Relaxed point defects in Lu3AuO6 (P-1)

Each is one defect in a periodic cell, named by the atoms that it adds and removes. Nearby atoms may have rearranged, and its site needn't be the most stable one. Unless it was free, the lattice is the bulk crystal's, which may come from another functional.

Au in place of one O atom (Au7Lu18O35, charge +2, atomic moments summing to 0.9 μB), loosely relaxed in r2SCAN:
60
Lattice="4.9568 -5.3161 -6.794 -5.0288 -5.5968 6.776 -5.3812 5.4354 -6.7889" pbc="T T T"
O -0.445 -1.596 -10.895
Au -1.163 0.142 -10.191
O -1.982 -0.928 -8.721
Lu -0.221 -2.436 -8.57
Lu -3.608 2.944 -8.564
Lu -3.72 -2.534 -8.534
O -3.655 -4.148 -7.057
O -0.272 -3.993 -7.034
O 3.179 -3.918 -6.989
O -3.657 1.395 -7.006
Lu 1.476 -5.36 -6.789
Lu -1.932 0.012 -6.735
O -0.186 -1.359 -6.557
O -3.538 -1.543 -6.497
Lu -3.479 -3.285 -5.047
Lu -0.209 -2.849 -5.033
O -5.524 1.177 -4.954
Lu -3.686 2.556 -4.992
O -5.404 -4.347 -4.889
Au -4.861 -1.091 -4.941
O -1.761 -4.537 -4.835
O 1.503 -4.294 -4.84
O -1.921 1.094 -4.825
O 1.415 -7.105 -4.131
O -1.934 -1.794 -4.08
O 1.486 -1.707 -4.096
O -2.004 -7.269 -4.038
Au -2.689 -5.529 -3.353
Au 0.731 -5.414 -3.373
Au -2.706 -0.021 -3.386
Au -6.317 0.099 -3.368
O -6.856 -3.657 -2.808
O -3.467 -3.743 -2.768
O -3.464 1.711 -2.698
O -6.961 1.915 -2.67
O -0.016 -3.775 -2.433
O -6.881 -1.21 -1.977
O -3.508 -6.573 -1.88
O -0.061 -6.55 -1.941
O -3.547 -1.118 -1.945
O 0.006 -1.076 -1.927
Lu -1.778 -8.048 -1.794
Lu -1.772 -2.471 -1.833
Lu -5.157 -2.687 -1.703
Lu -0.204 -5.053 -0.41
O -2.006 -3.961 -0.276
O -5.279 -4.176 -0.194
Lu -6.86 -0.186 -0.052
Lu -10.393 -0.173 -0.022
Lu -3.527 -5.532 0.083
O -1.66 -6.798 0.246
O -8.618 -1.551 0.212
O -5.139 -1.527 0.232
O -1.7 -1.368 0.191
Lu -1.843 -8.434 1.723
Lu -5.237 -3.014 1.817
Lu -1.822 -2.818 1.786
O -3.47 -4.413 1.967
Au -4.251 -5.554 3.402
O -4.986 -3.84 4.141

One O vacancy (Au14Lu42O83, charge +2), relaxed in r2SCAN:
139
Lattice="-7.012 -11.0205 -0.0266 0.4244 -0.1192 13.583 -4.9208 10.7726 6.803" pbc="T T T"
O -6.994 -9.947 1.927
O -3.459 -4.43 1.9
O -6.998 -7.312 2.674
O -3.482 -1.821 2.67
Au -7.75 -5.564 3.36
Au -4.245 -5.543 3.358
Au -4.225 -0.095 3.385
Au -0.76 -0.026 3.44
O -8.486 -3.83 4.038
O -5.002 -3.808 4.032
O -4.964 1.631 4.12
O -1.424 1.705 4.212
Lu -6.752 -8.019 4.798
O -8.541 -6.655 4.831
O -5.028 -6.625 4.83
O -8.502 -1.259 4.839
O -5.036 -1.217 4.822
O -1.594 -1.123 4.9
O -4.978 4.27 4.86
Lu -10.189 -2.768 5.03
Lu -6.735 -2.729 4.984
Lu -3.293 -2.69 4.952
Lu -6.705 2.762 4.986
Lu -3.229 2.79 5.016
O -6.791 -4.315 6.543
O -3.36 -4.215 6.536
O -6.688 6.705 6.538
O -10.208 1.186 6.566
O -6.811 1.238 6.552
O -3.283 1.232 6.569
O -3.217 6.719 6.575
Lu -5.072 -0.113 6.724
Lu -8.52 -5.696 6.818
Lu -5.007 -5.649 6.796
Lu -8.479 -0.216 6.802
Lu -4.962 5.296 6.815
O -6.743 -7.322 6.914
Lu -1.73 -0.308 6.94
O -10.195 -1.633 7.003
O -6.721 -1.597 6.981
O -3.371 -1.59 6.985
O -6.669 3.888 7.016
O -3.207 3.909 7.004
Lu -10.177 2.315 8.542
Lu -10.23 -3.124 8.576
Lu -6.758 -3.081 8.557
Lu -3.313 -3.075 8.567
O -1.402 1.084 8.628
Lu -6.73 2.377 8.578
Lu -3.262 2.418 8.562
Lu -6.672 7.843 8.571
O -8.476 -4.562 8.719
O -5.014 -4.536 8.708
O -8.462 0.866 8.739
O -4.976 0.926 8.686
O -4.926 6.402 8.728
Lu -6.804 -8.358 8.804
O -1.57 -1.761 9.267
O -4.997 -7.328 9.494
O -8.489 -1.949 9.483
O -5.02 -1.929 9.471
O -8.465 3.458 9.502
O -4.986 3.543 9.473
O -1.569 3.676 9.492
O -4.96 9.014 9.524
Au -2.233 -0.061 10.111
Au -5.769 -5.614 10.193
Au -9.225 -0.227 10.23
Au -5.741 -0.184 10.161
Au -5.72 5.283 10.183
Au -2.28 5.384 10.218
O -3.008 -3.805 10.843
O -6.558 -9.342 10.923
O -10.003 -3.895 10.876
O -6.499 -3.889 10.876
O -6.471 1.543 10.902
O -2.971 1.65 10.862
O -6.444 7.022 10.893
O -10.012 1.484 10.955
O -6.569 -6.756 11.623
O -6.51 -1.292 11.62
O -2.997 -1.173 11.582
O -6.51 4.159 11.636
O -9.951 -1.315 11.74
O -3.048 4.255 11.671
Lu -4.791 -8.18 11.805
Lu -8.217 -2.803 11.76
Lu -4.75 -2.708 11.769
Lu -1.286 -2.666 11.782
Lu -8.225 2.624 11.802
Lu -4.744 2.745 11.781
Lu -4.719 8.237 11.794
Lu -1.3 2.815 11.858
O -8.313 -4.313 13.328
O -4.829 -4.238 13.318
O -4.741 1.238 13.349
O -8.285 1.072 13.368
O -1.317 1.284 13.375
O -4.773 6.722 13.365
Lu -6.577 -11.115 13.538
Lu -6.537 -5.658 13.543
Lu -6.422 -0.175 13.514
Lu -3.068 -5.607 13.554
Lu -3.003 -0.155 13.574
Lu -6.474 5.24 13.555
Lu -3.017 5.312 13.602
O -8.261 -7.089 13.806
O -4.779 -7.046 13.787
O -8.018 -1.726 13.796
O -4.691 -1.579 13.761
O -1.249 -1.538 13.772
Lu -9.761 -0.556 13.8
O -8.166 3.764 13.789
O -4.721 3.882 13.812
O -4.706 9.439 13.77
Lu -4.79 -3.094 15.335
Lu -8.235 2.261 15.347
Lu -4.732 7.825 15.333
Lu -8.232 -3.207 15.364
O -10.133 0.902 15.37
Lu -4.761 2.358 15.373
Lu -1.304 2.406 15.369
O -6.496 -4.615 15.479
O -6.468 0.83 15.493
O -2.994 0.909 15.524
O -6.442 6.31 15.495
O -2.977 6.383 15.523
O -9.983 -1.878 15.949
O -6.517 -2.02 16.298
O -6.51 3.447 16.276
O -3.033 3.508 16.31
Au -10.772 -0.264 16.888
Au -7.272 -0.277 16.957
Au -7.218 5.201 16.965
Au -3.764 5.267 16.981
O -8.031 1.471 17.621
O -4.465 7.058 17.615
O -8.012 4.097 18.431
O -4.456 9.613 18.398

One interstitial O atom (Au14Lu42O85, charge -2), relaxed in r2SCAN:
141
Lattice="-7.012 -11.0205 -0.0266 0.4244 -0.1192 13.583 -4.9208 10.7726 6.803" pbc="T T T"
O -6.993 -9.927 1.944
O -3.491 -4.463 1.946
O -7.003 -7.378 2.734
O -3.5 -1.857 2.719
Au -7.739 -5.607 3.355
Au -4.28 -5.542 3.413
Au -4.229 -0.097 3.42
Au -0.767 -0.043 3.397
O -4.965 1.674 4.038
O -8.469 -3.848 4.056
O -5.017 -3.802 4.085
O -1.508 1.67 4.144
O -8.529 -6.714 4.825
O -8.475 -1.24 4.829
O -1.531 -1.179 4.848
O -4.975 4.223 4.83
Lu -6.763 -8.163 4.948
O -5.047 -6.663 4.879
O -4.977 -1.213 4.915
Lu -10.183 -2.698 5.004
Lu -6.736 -2.688 5.008
Lu -3.252 -2.673 4.988
Lu -3.254 2.774 5.025
Lu -6.749 2.741 5.128
O -6.804 -9.678 6.535
O -6.762 -4.237 6.548
O -3.339 -4.206 6.549
O -10.503 1.118 6.503
O -6.438 1.112 6.498
Lu -8.456 0.112 6.595
O -3.287 1.253 6.587
O -6.79 6.647 6.571
O -3.163 6.801 6.575
Lu -4.925 5.44 6.659
Lu -8.486 -5.661 6.761
Lu -5.028 -5.654 6.847
Lu -1.503 -0.061 6.753
O -8.443 2.535 6.789
Lu -4.952 10.652 6.942
O -6.758 -7.042 6.985
O -10.101 -1.577 7.004
O -6.781 -1.567 6.988
O -3.105 -1.578 7.01
Lu -4.942 -0.307 6.958
O -3.186 3.958 7
Lu -8.429 4.953 6.986
O -6.383 3.951 7.075
Lu -10.139 2.327 8.449
Lu -6.764 2.346 8.433
Lu -10.199 -3.117 8.543
Lu -6.78 -3.058 8.517
Lu -6.797 -8.547 8.565
Lu -3.265 -3.06 8.576
Lu -3.271 2.445 8.56
Lu -6.707 7.769 8.571
O -8.457 -4.595 8.703
O -5.025 -4.486 8.723
O -8.451 0.78 8.693
O -1.505 0.972 8.712
O -4.906 6.37 8.685
O -4.967 0.953 8.771
O -5.029 -1.86 9.342
O -5.049 -7.317 9.358
O -8.442 3.544 9.429
O -4.959 9.025 9.4
O -8.48 -2.026 9.539
O -1.539 -1.878 9.516
O -4.999 3.48 9.549
O -1.531 3.588 9.485
Au -5.789 -5.641 10.164
Au -9.222 -0.263 10.174
Au -5.755 -0.181 10.192
Au -2.279 -0.131 10.19
Au -5.696 5.257 10.162
Au -2.254 5.328 10.191
O -6.543 -9.303 10.807
O -10.006 -3.946 10.84
O -3.064 -3.798 10.817
O -9.925 1.508 10.845
O -3 1.609 10.897
O -6.426 7.013 10.854
O -6.516 -3.962 11.013
O -6.497 1.496 10.996
O -6.576 -6.775 11.587
O -6.52 -1.336 11.633
O -6.501 4.174 11.64
O -10.038 -1.347 11.658
O -3.089 -1.229 11.651
O -3.027 4.224 11.669
Lu -8.279 -2.762 11.781
Lu -4.765 -2.766 11.84
Lu -1.346 -2.706 11.811
Lu -8.217 2.667 11.774
Lu -4.747 2.723 11.788
Lu -1.26 2.753 11.821
Lu -4.713 8.161 11.806
Lu -4.778 -8.169 11.925
O -8.437 -4.245 13.347
Lu -6.602 -5.519 13.403
O -4.765 -4.256 13.37
O -8.308 1.167 13.354
O -4.788 1.219 13.369
O -1.347 1.24 13.382
O -4.779 6.659 13.354
Lu -6.515 -0.17 13.509
Lu -9.984 -0.272 13.58
Lu -3.059 -0.16 13.59
Lu -6.48 5.222 13.579
Lu -3.027 5.258 13.627
O -8.257 -7.078 13.77
O -8.205 -1.616 13.808
O -4.78 -1.587 13.808
O -1.371 -1.602 13.806
O -8.156 3.784 13.805
O -4.74 3.855 13.82
O -4.673 9.311 13.831
O -5.105 -6.936 13.859
Lu -4.807 -3.136 15.35
O -6.567 -4.61 15.443
Lu -8.293 -3.15 15.369
Lu -8.248 2.285 15.384
Lu -4.781 2.338 15.406
Lu -1.278 2.421 15.359
Lu -4.74 7.809 15.38
O -9.963 0.776 15.519
O -6.498 0.839 15.477
O -3.016 0.887 15.53
O -6.427 6.296 15.502
O -3.002 6.375 15.533
O -3.025 3.525 16.239
O -10.039 -2.063 16.305
O -6.527 -2.022 16.273
O -6.539 3.441 16.315
Au -7.263 -0.28 16.944
Au -10.77 -0.307 16.996
Au -7.243 5.213 16.986
Au -3.765 5.238 16.985
O -8.022 1.407 17.731
O -4.494 6.945 17.785
O -8.012 4.171 18.468
O -4.547 9.601 18.499
